Relaxed structures from a DFT study of dmbd adsorbed on Ru/Si-terminated CsCl-type RuSi(110)

They can include metastable forms and reference structures, such as a clean host or a free molecule. Learned potentials proposed many of the starting structures, and made any amorphous part.

A slab (C6H10Ru32Si32), relaxed in rev-vdW-DF2 with the first 32 atoms held:
80
Lattice="10.1525 0 0 -3.3842 9.5719 0 0 0 22.5" pbc="T T F"
Ru 0.846 1.196 6
Si 3.384 1.196 6
Ru 5.922 1.196 6
Si 8.46 1.196 6
Si 0 3.59 6
Ru 2.538 3.59 6
Si 5.076 3.59 6
Ru 7.614 3.59 6
Ru -0.846 5.982 6
Si 1.692 5.982 6
Ru 4.23 5.982 6
Si 6.768 5.982 6
Si -1.692 8.375 6
Ru 0.846 8.375 6
Si 3.384 8.375 6
Ru 5.922 8.375 6
Si 0 0 8.072
Ru 2.538 0 8.072
Si 5.076 0 8.072
Ru 7.614 0 8.072
Ru -0.846 2.393 8.072
Si 1.692 2.393 8.072
Ru 4.23 2.393 8.072
Si 6.768 2.393 8.072
Si -1.692 4.786 8.072
Ru 0.846 4.786 8.072
Si 3.384 4.786 8.072
Ru 5.922 4.786 8.072
Ru -2.538 7.179 8.072
Si 0 7.179 8.072
Ru 2.538 7.179 8.072
Si 5.076 7.179 8.072
Ru 0.887 1.165 10.132
Ru 5.914 1.193 10.084
Ru 2.532 3.587 10.082
Ru 7.615 3.599 10.084
Ru -0.883 6.009 10.127
Ru 4.231 5.989 10.082
Ru 5.966 8.347 10.132
Ru 0.809 8.402 10.127
Si 3.392 1.2 10.207
Si 8.442 1.209 10.182
Si -0.001 3.59 10.174
Si 5.075 3.591 10.154
Si 1.708 5.971 10.18
Si 6.768 5.974 10.207
Si 3.383 8.376 10.174
Si -1.692 8.375 10.261
Ru -0.845 2.409 12.114
Ru 4.244 2.428 12.114
Ru 0.842 4.77 12.119
Ru 5.894 4.761 12.114
Si 0.052 7.142 12.146
Ru 2.552 7.188 12.119
Ru 4.216 9.565 12.114
Si 5.089 0.028 12.249
Si 10.11 0.03 12.166
Si 1.703 2.41 12.235
Si 8.438 4.765 12.249
Si 5.064 7.163 12.235
Si 6.788 2.379 12.304
Si 3.364 4.8 12.296
Ru -2.522 7.178 12.34
Ru -0.839 9.557 12.34
C 2.01 0.413 14.485
C 7.051 7.539 14.486
H 0.939 0.578 14.616
C -1.69 7.453 14.553
H 6.537 8.493 14.617
C -0.821 8.683 14.553
H -0.139 5.907 14.813
H 1.154 7.737 14.814
H 2.626 1.231 14.866
H 6.485 6.685 14.867
H -1.803 5.371 15.123
H 1.103 9.485 15.123
C -1.112 6.22 15.218
C 0.534 8.55 15.219
H -0.975 6.427 16.294
H 0.384 8.352 16.295

A slab (C6H10Ru32Si32), relaxed in rev-vdW-DF2 with the first 32 atoms held:
80
Lattice="10.1525 0 0 -3.3842 9.5719 0 0 0 22.5" pbc="T T F"
Ru 0.846 1.196 6
Si 3.384 1.196 6
Ru 5.922 1.196 6
Si 8.46 1.196 6
Si 0 3.59 6
Ru 2.538 3.59 6
Si 5.076 3.59 6
Ru 7.614 3.59 6
Ru -0.846 5.982 6
Si 1.692 5.982 6
Ru 4.23 5.982 6
Si 6.768 5.982 6
Si -1.692 8.375 6
Ru 0.846 8.375 6
Si 3.384 8.375 6
Ru 5.922 8.375 6
Si 0 0 8.072
Ru 2.538 0 8.072
Si 5.076 0 8.072
Ru 7.614 0 8.072
Ru -0.846 2.393 8.072
Si 1.692 2.393 8.072
Ru 4.23 2.393 8.072
Si 6.768 2.393 8.072
Si -1.692 4.786 8.072
Ru 0.846 4.786 8.072
Si 3.384 4.786 8.072
Ru 5.922 4.786 8.072
Ru -2.538 7.179 8.072
Si 0 7.179 8.072
Ru 2.538 7.179 8.072
Si 5.076 7.179 8.072
Ru 0.854 1.2 10.082
Ru 5.882 1.225 10.136
Ru 2.586 3.559 10.134
Ru 7.567 3.62 10.134
Ru -0.854 5.979 10.082
Ru 4.27 5.954 10.136
Ru 0.854 8.376 10.078
Ru 5.915 8.375 10.078
Si 3.371 1.187 10.187
Si 8.475 1.186 10.182
Si 0 3.59 10.173
Si 1.677 5.993 10.182
Si 6.782 5.992 10.187
Si -1.692 8.376 10.155
Si 3.384 8.376 10.175
Si 5.076 3.59 10.259
Ru -0.819 2.398 12.114
Ru 0.819 4.781 12.113
Ru -2.534 7.21 12.105
Ru 2.539 7.19 12.12
Ru -0.85 9.541 12.105
Ru 4.23 9.561 12.12
Si 6.827 2.371 12.169
Si 3.326 4.808 12.168
Si 5.081 7.202 12.218
Si 1.688 9.549 12.218
Si 10.145 0.019 12.293
Si 1.688 2.382 12.271
Si -1.688 4.797 12.271
Si 0.008 7.16 12.293
Ru 4.216 2.401 12.354
Ru 5.936 4.778 12.354
C 4.596 1.749 14.493
C 4.459 3.155 14.531
C 5.693 4.025 14.531
C 5.556 5.431 14.493
H 5.573 1.276 14.605
H 4.58 5.904 14.604
H 7.27 2.503 14.841
H 2.882 4.678 14.841
H 3.762 1.143 14.854
H 6.391 6.037 14.853
H 2.396 3.009 15.173
C 6.915 3.466 15.234
C 3.237 3.715 15.234
H 7.756 4.171 15.174
H 6.66 3.315 16.299
H 3.492 3.866 16.299

A slab (C6H10Ru32Si32), relaxed in rev-vdW-DF2 with the first 32 atoms held:
80
Lattice="10.1525 0 0 -3.3842 9.5719 0 0 0 22.5" pbc="T T F"
Ru 0.846 1.196 6
Si 3.384 1.196 6
Ru 5.922 1.196 6
Si 8.46 1.196 6
Si 0 3.59 6
Ru 2.538 3.59 6
Si 5.076 3.59 6
Ru 7.614 3.59 6
Ru -0.846 5.982 6
Si 1.692 5.982 6
Ru 4.23 5.982 6
Si 6.768 5.982 6
Si -1.692 8.375 6
Ru 0.846 8.375 6
Si 3.384 8.375 6
Ru 5.922 8.375 6
Si 0 0 8.072
Ru 2.538 0 8.072
Si 5.076 0 8.072
Ru 7.614 0 8.072
Ru -0.846 2.393 8.072
Si 1.692 2.393 8.072
Ru 4.23 2.393 8.072
Si 6.768 2.393 8.072
Si -1.692 4.786 8.072
Ru 0.846 4.786 8.072
Si 3.384 4.786 8.072
Ru 5.922 4.786 8.072
Ru -2.538 7.179 8.072
Si 0 7.179 8.072
Ru 2.538 7.179 8.072
Si 5.076 7.179 8.072
Ru 0.833 1.203 10.075
Ru 5.929 1.204 10.082
Ru 2.503 3.608 10.111
Ru 7.618 3.6 10.075
Ru 4.21 5.999 10.114
Ru 0.881 8.369 10.095
Ru 5.933 8.359 10.094
Si 3.398 1.208 10.157
Si 8.457 1.191 10.16
Si 0.003 3.573 10.198
Si 5.087 3.591 10.175
Ru -0.808 5.989 10.17
Si 1.683 5.969 10.248
Si 6.761 5.99 10.2
Si -1.688 8.384 10.175
Si 3.396 8.393 10.173
Ru 2.544 0.065 12.075
Ru 4.241 2.387 12.119
Ru 9.276 2.357 12.115
Si 8.45 4.724 12.123
Ru 5.943 4.764 12.133
Ru 7.585 7.237 12.148
Ru 4.23 9.571 12.111
Si 3.429 4.747 12.183
Ru 2.517 7.154 12.22
Si 0.009 0.017 12.251
Si 1.674 2.403 12.297
Si 6.738 2.363 12.308
Ru 0.888 4.756 12.289
Si 5.076 7.168 12.283
Si 0.006 7.29 12.337
Si 1.695 9.564 12.261
C -0.607 6.859 14.151
H -1.716 6.784 14.272
C 0.046 5.523 14.424
C 2.251 6.753 14.358
C 1.463 5.502 14.518
H 3.256 6.649 14.785
H 1.763 7.635 14.794
H -0.295 7.669 14.834
H 8.313 4.565 14.928
H 3.209 4.323 15.037
H -0.438 3.498 15.121
H 1.686 3.426 15.206
C -0.78 4.536 15.224
C 2.149 4.414 15.317
H -0.73 4.812 16.295
H 2.114 4.694 16.387
